Relaxed surfaces of Zr2Ni3Ga (P63/mmc)

Miller indices refer to the conventional cell with roughly a = 5.0 Å, c = 7.8 Å. A slab's termination, or an adsorbate's site, needn't be the most stable one. Unless it was free, the lattice is the bulk crystal's, which may come from another functional.

A (10-12) slab (6 Ga, 18 Ni and 12 Zr atoms), relaxed in RPBE:
36
Lattice="5.1098 0 0 0 11.9479 0 0 0 23.5747" pbc="T T F"
Zr 0 3.228 7.725
Ni 1.262 0.244 8.156
Ni 3.848 0.244 8.156
Zr 2.555 9.624 8.479
Ni 0 5.679 8.578
Ga 0 8.062 8.553
Ga 2.555 2.239 8.704
Zr 2.555 6.444 9.293
Ni 0 10.45 9.272
Ni 1.25 3.983 9.837
Ni 3.86 3.983 9.837
Zr 0 1.369 10.097
Zr 2.555 11.718 10.559
Ni 1.299 8.834 10.727
Ni 3.811 8.834 10.727
Zr 0 6.295 11.172
Ni 2.555 2.361 11.376
Ga 2.555 4.81 11.787
Ga 0 10.784 11.787
Ni 2.555 7.259 12.199
Zr 0 3.325 12.403
Ni 1.299 0.785 12.847
Ni 3.811 0.785 12.847
Zr 2.555 9.85 13.016
Zr 0 8.25 13.477
Ni 1.25 5.637 13.738
Ni 3.86 5.637 13.738
Zr 2.555 3.176 14.282
Ni 0 11.117 14.302
Ga 2.555 7.38 14.871
Ga 0 1.557 15.022
Ni 0 3.94 14.997
Zr 2.555 11.944 15.096
Ni 1.262 9.376 15.419
Ni 3.848 9.376 15.419
Zr 0 6.392 15.85

A (10-12) slab with N added as an adsorbate (6 Ga, 1 N, 18 Ni and 12 Zr atoms), relaxed in RPBE with the first 21 atoms held:
37
Lattice="5.1098 0 0 0 11.9479 0 0 0 23.5747" pbc="T T F"
Zr 0 3.228 6.475
Ni 1.262 0.244 6.906
Ni 3.848 0.244 6.906
Zr 2.555 9.624 7.229
Ni 0 5.679 7.328
Ga 0 8.062 7.303
Ga 2.555 2.239 7.454
Zr 2.555 6.444 8.043
Ni 0 10.45 8.022
Ni 1.25 3.983 8.587
Ni 3.86 3.983 8.587
Zr 0 1.369 8.847
Zr 2.555 11.718 9.309
Ni 1.299 8.834 9.477
Ni 3.811 8.834 9.477
Zr 0 6.295 9.922
Ni 2.555 2.361 10.126
Ga 2.555 4.81 10.537
Ga 0 10.784 10.537
Ni 2.555 7.259 10.949
Zr 0 3.325 11.153
Ni 3.832 0.761 11.523
Ni 1.328 0.773 11.612
Zr 2.559 9.876 11.778
Zr 0 8.252 12.203
Ni 1.252 5.714 12.436
Ni 3.863 5.65 12.464
Ni 0.002 11.102 13.049
Zr 2.567 3.097 13.216
Ni 0.092 3.961 13.647
Ga 2.57 7.362 13.645
Ga 5.043 1.556 13.707
Zr 2.594 11.927 14.022
Ni 1.241 9.318 14.178
Ni 3.856 9.329 14.18
Zr 0.023 6.355 14.592
N 3.091 1.764 14.671

A (10-12) slab with N added as an adsorbate (6 Ga, 1 N, 18 Ni and 12 Zr atoms), relaxed in RPBE with the first 21 atoms held:
37
Lattice="5.1098 0 0 0 11.9479 0 0 0 23.5747" pbc="T T F"
Zr 0 3.228 6.475
Ni 1.262 0.244 6.906
Ni 3.848 0.244 6.906
Zr 2.555 9.624 7.229
Ni 0 5.679 7.328
Ga 0 8.062 7.303
Ga 2.555 2.239 7.454
Zr 2.555 6.444 8.043
Ni 0 10.45 8.022
Ni 1.25 3.983 8.587
Ni 3.86 3.983 8.587
Zr 0 1.369 8.847
Zr 2.555 11.718 9.309
Ni 1.299 8.834 9.477
Ni 3.811 8.834 9.477
Zr 0 6.295 9.922
Ni 2.555 2.361 10.126
Ga 2.555 4.81 10.537
Ga 0 10.784 10.537
Ni 2.555 7.259 10.949
Zr 0 3.325 11.153
Ni 1.31 0.762 11.56
Ni 3.8 0.762 11.56
Zr 2.555 9.87 11.777
Zr 0 8.247 12.204
Ni 1.249 5.692 12.444
Ni 3.861 5.692 12.444
Ni 0 11.116 13.064
Zr 2.555 3.081 13.279
Ga 0 1.554 13.642
Ni 0 3.959 13.627
Ga 2.555 7.358 13.658
Zr 2.555 11.918 14.024
Ni 1.243 9.318 14.174
Ni 3.867 9.318 14.174
Zr 0 6.339 14.595
N 2.555 1.761 14.782

A (10-12) slab with N added as an adsorbate (6 Ga, 1 N, 18 Ni and 12 Zr atoms), relaxed in RPBE with the first 21 atoms held:
37
Lattice="5.1098 0 0 0 11.9479 0 0 0 23.5747" pbc="T T F"
Zr 0 3.228 6.475
Ni 1.262 0.244 6.906
Ni 3.848 0.244 6.906
Zr 2.555 9.624 7.229
Ni 0 5.679 7.328
Ga 0 8.062 7.303
Ga 2.555 2.239 7.454
Zr 2.555 6.444 8.043
Ni 0 10.45 8.022
Ni 1.25 3.983 8.587
Ni 3.86 3.983 8.587
Zr 0 1.369 8.847
Zr 2.555 11.718 9.309
Ni 1.299 8.834 9.477
Ni 3.811 8.834 9.477
Zr 0 6.295 9.922
Ni 2.555 2.361 10.126
Ga 2.555 4.81 10.537
Ga 0 10.784 10.537
Ni 2.555 7.259 10.949
Zr 0 3.325 11.153
Ni 1.312 0.758 11.555
Ni 3.812 0.786 11.574
Zr 2.552 9.86 11.738
Zr 5.1 8.23 12.266
Ni 1.198 5.739 12.435
Ni 3.835 5.655 12.479
Ni 5.099 11.111 13.039
Zr 2.589 3.296 13.298
Ga 2.505 7.467 13.581
Ga 0.037 1.536 13.707
Ni 0.102 3.903 13.686
Zr 2.587 11.936 13.804
Ni 3.891 9.35 14.209
Ni 1.292 9.458 14.184
N 3.624 4.805 14.417
Zr 4.955 6.27 14.74

A (10-13) slab with N added as an adsorbate (16 Ga, 1 N, 48 Ni and 32 Zr atoms), relaxed in RPBE with the first 63 atoms held:
97
Lattice="10.2196 0 0 2.5549 15.5134 0 0 0 24.1581" pbc="T T F"
Ga 10.222 0.087 6.181
Ni 2.556 3.477 6.815
Ni 7.66 3.479 6.82
Ga 2.554 5.862 7.133
Ga 7.665 5.866 7.113
Zr 2.547 12.95 7.335
Zr 5.111 7.372 7.368
Zr 10.218 7.365 7.381
Zr 7.67 12.861 7.427
Zr 10.228 14.816 7.427
Ni 3.816 9.949 7.548
Zr 5.099 14.826 7.471
Zr 5.109 4.219 7.634
Zr 10.219 4.192 7.584
Ni 6.401 9.946 7.559
Ni 8.927 9.948 7.563
Ni 11.515 9.954 7.552
Ni 1.313 1.618 7.697
Ni 8.904 1.619 7.689
Ni 3.801 1.656 7.803
Ni 6.416 1.655 7.799
Ga 5.1 11.916 8.202
Ga 10.227 11.912 8.217
Ni 2.554 8.045 8.315
Ni 7.664 8.044 8.308
Ni 7.666 15.214 8.549
Ni 2.552 15.231 8.726
Zr 2.545 3.719 9.328
Zr 7.674 3.745 9.332
Ni 1.257 6.212 9.465
Ni 3.853 6.215 9.47
Ni 6.363 6.218 9.458
Ni 8.963 6.213 9.453
Zr 2.562 10.906 9.601
Zr 7.655 10.86 9.636
Ga 10.224 2.083 9.738
Ga 5.102 2.091 9.797
Zr 5.095 9.111 9.768
Zr 10.234 9.125 9.778
Ni 3.814 13.411 9.782
Ni 6.411 13.411 9.757
Ni 8.929 13.42 9.765
Ni 11.507 13.412 9.794
Zr 7.683 0.676 10.129
Zr 2.534 0.683 10.206
Ni 10.218 4.376 10.649
Ni 5.111 4.383 10.658
Ga 2.554 7.943 10.833
Ga 7.666 7.936 10.825
Ni 5.108 11.496 11
Ni 10.222 11.503 11.009
Zr 2.537 15.203 11.529
Zr 7.686 15.196 11.452
Ni 1.291 2.459 11.893
Ni 3.808 2.468 11.901
Ni 6.406 2.469 11.876
Ni 8.932 2.467 11.864
Zr 5.125 6.768 11.89
Zr 10.206 6.754 11.88
Ga 5.118 13.788 11.861
Ga 10.215 13.796 11.92
Zr 2.565 5.019 12.022
Zr 7.658 4.973 12.058
Ni 3.858 9.658 12.203
Ni 6.368 9.665 12.187
Ni 8.966 9.665 12.194
Ni 11.474 9.662 12.21
Zr 2.524 12.117 12.323
Zr 7.697 12.143 12.329
Ni 2.552 0.585 12.919
Ni 7.668 0.612 12.871
Ni 2.556 7.836 13.344
Ni 7.667 7.833 13.339
Ga 5.123 3.934 13.478
Ga 10.215 3.935 13.47
Ni 3.796 14.115 13.819
Ni 6.429 14.118 13.814
Zr 5.112 11.599 14.032
Ni 8.863 14.283 13.952
Ni 11.579 14.27 13.957
Ni 6.398 5.931 14.106
Ni 8.937 5.928 14.1
Ni 1.289 5.952 14.115
Ni 3.824 5.953 14.121
Zr 10.221 11.721 14.085
Zr 7.675 2.806 14.23
Zr 5.122 8.496 14.301
Zr 10.209 8.523 14.28
Zr 0.492 1.05 14.416
Zr 4.636 1.052 14.375
Zr 2.558 3.448 14.549
Ga 7.667 10.006 14.534
Ga 2.555 10.001 14.551
Ni 2.549 12.376 14.851
Ni 7.678 12.382 14.853
N 2.561 1.461 14.986
Ga 7.673 0.216 15.37

A (10-13) slab with N added as an adsorbate (16 Ga, 1 N, 48 Ni and 32 Zr atoms), relaxed in RPBE with the first 63 atoms held:
97
Lattice="10.2196 0 0 2.5549 15.5134 0 0 0 24.1581" pbc="T T F"
Ga 10.222 0.087 6.181
Ni 2.556 3.477 6.815
Ni 7.66 3.479 6.82
Ga 2.554 5.862 7.133
Ga 7.665 5.866 7.113
Zr 2.547 12.95 7.335
Zr 5.111 7.372 7.368
Zr 10.218 7.365 7.381
Zr 7.67 12.861 7.427
Zr 10.228 14.816 7.427
Ni 3.816 9.949 7.548
Zr 5.099 14.826 7.471
Zr 5.109 4.219 7.634
Zr 10.219 4.192 7.584
Ni 6.401 9.946 7.559
Ni 8.927 9.948 7.563
Ni 11.515 9.954 7.552
Ni 1.313 1.618 7.697
Ni 8.904 1.619 7.689
Ni 3.801 1.656 7.803
Ni 6.416 1.655 7.799
Ga 5.1 11.916 8.202
Ga 10.227 11.912 8.217
Ni 2.554 8.045 8.315
Ni 7.664 8.044 8.308
Ni 7.666 15.214 8.549
Ni 2.552 15.231 8.726
Zr 2.545 3.719 9.328
Zr 7.674 3.745 9.332
Ni 1.257 6.212 9.465
Ni 3.853 6.215 9.47
Ni 6.363 6.218 9.458
Ni 8.963 6.213 9.453
Zr 2.562 10.906 9.601
Zr 7.655 10.86 9.636
Ga 10.224 2.083 9.738
Ga 5.102 2.091 9.797
Zr 5.095 9.111 9.768
Zr 10.234 9.125 9.778
Ni 3.814 13.411 9.782
Ni 6.411 13.411 9.757
Ni 8.929 13.42 9.765
Ni 11.507 13.412 9.794
Zr 7.683 0.676 10.129
Zr 2.534 0.683 10.206
Ni 10.218 4.376 10.649
Ni 5.111 4.383 10.658
Ga 2.554 7.943 10.833
Ga 7.666 7.936 10.825
Ni 5.108 11.496 11
Ni 10.222 11.503 11.009
Zr 2.537 15.203 11.529
Zr 7.686 15.196 11.452
Ni 1.291 2.459 11.893
Ni 3.808 2.468 11.901
Ni 6.406 2.469 11.876
Ni 8.932 2.467 11.864
Zr 5.125 6.768 11.89
Zr 10.206 6.754 11.88
Ga 5.118 13.788 11.861
Ga 10.215 13.796 11.92
Zr 2.565 5.019 12.022
Zr 7.658 4.973 12.058
Ni 3.855 9.66 12.2
Ni 6.368 9.661 12.191
Ni 8.962 9.667 12.195
Ni 11.477 9.666 12.208
Zr 2.553 12.133 12.325
Zr 7.677 12.174 12.343
Ni 7.657 0.625 12.875
Ni 2.578 0.646 13.093
Ga 10.224 4.008 13.325
Ni 2.554 7.829 13.349
Ni 7.678 7.819 13.341
Ga 5.131 3.979 13.426
Ni 3.838 14.179 13.864
Ni 6.41 14.199 13.871
Ni 11.571 14.243 13.926
Zr 5.113 11.646 14.033
Ni 8.898 14.227 13.957
Zr 5.14 1.097 14.075
Ni 1.288 5.93 14.104
Ni 3.813 5.925 14.103
Ni 6.398 5.938 14.131
Ni 8.91 5.896 14.13
Zr 10.231 11.663 14.057
Zr 2.564 3.042 14.225
Zr 5.108 8.506 14.291
Zr 10.223 8.504 14.287
Zr 10.247 1.088 14.374
Zr 7.756 3.047 14.53
Ga 7.668 10.003 14.519
Ga 2.554 10.003 14.552
Ni 2.566 12.387 14.844
Ni 7.656 12.376 14.859
Ga 7.617 0.193 15.429
N 8.875 1.814 15.654

A (10-13) slab (16 Ga, 48 Ni and 32 Zr atoms), relaxed in RPBE with the first 63 atoms held:
96
Lattice="10.2196 0 0 2.5549 15.5134 0 0 0 24.1581" pbc="T T F"
Ga 10.222 0.087 6.181
Ni 2.556 3.477 6.815
Ni 7.66 3.479 6.82
Ga 2.554 5.862 7.133
Ga 7.665 5.866 7.113
Zr 2.547 12.95 7.335
Zr 5.111 7.372 7.368
Zr 10.218 7.365 7.381
Zr 7.67 12.861 7.427
Zr 10.228 14.816 7.427
Ni 3.816 9.949 7.548
Zr 5.099 14.826 7.471
Zr 5.109 4.219 7.634
Zr 10.219 4.192 7.584
Ni 6.401 9.946 7.559
Ni 8.927 9.948 7.563
Ni 11.515 9.954 7.552
Ni 1.313 1.618 7.697
Ni 8.904 1.619 7.689
Ni 3.801 1.656 7.803
Ni 6.416 1.655 7.799
Ga 5.1 11.916 8.202
Ga 10.227 11.912 8.217
Ni 2.554 8.045 8.315
Ni 7.664 8.044 8.308
Ni 7.666 15.214 8.549
Ni 2.552 15.231 8.726
Zr 2.545 3.719 9.328
Zr 7.674 3.745 9.332
Ni 1.257 6.212 9.465
Ni 3.853 6.215 9.47
Ni 6.363 6.218 9.458
Ni 8.963 6.213 9.453
Zr 2.562 10.906 9.601
Zr 7.655 10.86 9.636
Ga 10.224 2.083 9.738
Ga 5.102 2.091 9.797
Zr 5.095 9.111 9.768
Zr 10.234 9.125 9.778
Ni 3.814 13.411 9.782
Ni 6.411 13.411 9.757
Ni 8.929 13.42 9.765
Ni 11.507 13.412 9.794
Zr 7.683 0.676 10.129
Zr 2.534 0.683 10.206
Ni 10.218 4.376 10.649
Ni 5.111 4.383 10.658
Ga 2.554 7.943 10.833
Ga 7.666 7.936 10.825
Ni 5.108 11.496 11
Ni 10.222 11.503 11.009
Zr 2.537 15.203 11.529
Zr 7.686 15.196 11.452
Ni 1.291 2.459 11.893
Ni 3.808 2.468 11.901
Ni 6.406 2.469 11.876
Ni 8.932 2.467 11.864
Zr 5.125 6.768 11.89
Zr 10.206 6.754 11.88
Ga 5.118 13.788 11.861
Ga 10.215 13.796 11.92
Zr 2.565 5.019 12.022
Zr 7.658 4.973 12.058
Ni 3.856 9.661 12.198
Ni 6.368 9.665 12.185
Ni 8.963 9.668 12.192
Ni 11.476 9.666 12.204
Zr 2.543 12.134 12.327
Zr 7.677 12.16 12.331
Ni 7.668 0.647 12.93
Ni 2.554 0.663 13.104
Ni 7.666 7.836 13.342
Ga 10.211 3.967 13.441
Ni 2.555 7.834 13.35
Ga 5.12 3.962 13.459
Ni 3.803 14.227 13.859
Ni 6.418 14.225 13.856
Zr 5.111 11.662 14.021
Ni 8.906 14.261 13.963
Ni 11.535 14.26 13.971
Ni 1.292 5.93 14.095
Ni 3.818 5.932 14.099
Ni 6.402 5.933 14.11
Ni 8.926 5.927 14.106
Zr 10.22 11.686 14.074
Zr 5.126 1.054 14.187
Zr 10.206 1.066 14.23
Zr 2.55 3.023 14.234
Zr 7.673 2.93 14.326
Zr 5.11 8.512 14.287
Zr 10.221 8.518 14.276
Ga 2.556 10.014 14.545
Ga 7.664 10.018 14.525
Ni 2.562 12.4 14.838
Ni 7.661 12.402 14.843
Ga 7.662 0.279 15.485
